Relaxed point defects in Zr3SiO8 (I-42m)

Each is one defect in a periodic cell, named by the atoms that it adds and removes. Nearby atoms may have rearranged, and its site needn't be the most stable one. Unless it was free, the lattice is the bulk crystal's, which may come from another functional.

One interstitial N atom (NO64Si8Zr24, net moment 1 μB), relaxed in r2SCAN with the lattice free:
97
Lattice="0.0204 9.9069 0.0359 -10.0791 -9.9274 0.0127 -0.0925 -19.7761 10.3866" pbc="T T T"
Zr -10.001 -4.972 0.03
Zr -9.965 -0.005 0.063
O -3.394 -1.445 0.814
O -8.447 -6.404 0.879
O -6.468 -3.46 0.86
O -8.443 -1.435 0.851
O -6.461 1.455 0.886
O -1.405 1.497 0.88
O -3.43 3.456 0.901
O -1.399 6.45 0.873
O -4.016 0.905 1.645
O -5.926 -5.883 1.694
O -9.054 -4.031 1.693
O -4.038 -4.017 1.663
O -5.895 -0.976 1.673
O -0.884 -0.95 1.678
O -0.883 4.023 1.705
O -9.082 -8.978 1.769
Zr -4.983 -7.497 2.55
Zr -7.474 -9.954 2.581
Zr -7.57 -5.112 2.611
Zr -2.512 -5.035 2.553
Zr -5.143 -2.609 2.628
Zr -0.048 -2.579 2.608
Zr -2.535 -0.142 2.573
Zr -0.131 2.37 2.679
O -6.533 -8.305 3.44
O -8.603 -11.493 3.464
O -6.737 -3.457 3.533
O -1.684 -3.461 3.494
O -3.616 -1.583 3.49
O -1.786 1.533 3.498
O -8.591 -6.595 3.566
O -3.58 -6.427 3.563
O -9.233 -13.879 4.338
O -6.161 -10.898 4.287
O -4.133 -8.911 4.338
O -1.118 -5.983 4.327
O -1.305 -1.094 4.31
O -6.192 -5.893 4.384
O -4.195 -3.921 4.367
O -8.33 -9.268 4.549
N -9.641 -9.034 4.461
Si -5.188 -14.833 5.217
Zr -7.706 -12.367 5.177
Si -5.159 -9.903 5.181
Zr -7.55 -7.391 5.23
Zr -2.671 -7.425 5.215
Si -0.133 -4.962 5.21
Zr -2.699 -2.533 5.175
Si -0.511 -10.199 5.453
O -4.198 -10.953 6.036
O -9.205 -15.877 6.096
O -6.153 -13.815 6.103
O -9.295 -11.088 6.097
O -6.118 -8.885 6.089
O -1.316 -8.924 6.148
O -4.169 -5.938 6.107
O -1.15 -3.963 6.077
O -1.568 -11.282 6.738
O -8.636 -18.273 6.887
O -6.708 -16.367 6.91
O -8.594 -13.35 6.896
O -3.546 -13.276 6.903
O -6.754 -11.397 6.864
O -3.612 -8.349 6.914
O -1.68 -6.478 6.908
Zr -5.136 -12.293 7.747
Zr -10.109 -22.236 7.79
Zr -7.589 -19.724 7.822
Zr -10.127 -17.251 7.805
Zr -5.11 -17.246 7.801
Zr -2.553 -14.789 7.83
Zr -7.588 -14.796 7.861
Zr -2.553 -9.785 7.876
O -9.153 -20.707 8.709
O -6.011 -18.83 8.721
O -4.108 -15.765 8.744
O -5.996 -13.875 8.73
O -0.955 -13.888 8.696
O -4.116 -10.818 8.703
O -9.135 -15.778 8.769
O -0.946 -8.906 8.751
O -8.576 -23.252 9.516
O -6.566 -21.261 9.476
O -3.502 -18.322 9.517
O -6.55 -16.305 9.546
O -1.536 -16.28 9.524
O -3.501 -13.377 9.544
O -1.514 -11.358 9.463
O -8.563 -18.312 9.58
Si -7.569 -22.243 10.376
Zr -5.052 -19.812 10.381
Si -7.553 -17.301 10.428
Si -2.519 -17.303 10.392
Zr -5.053 -14.81 10.413
Si -2.503 -12.346 10.373
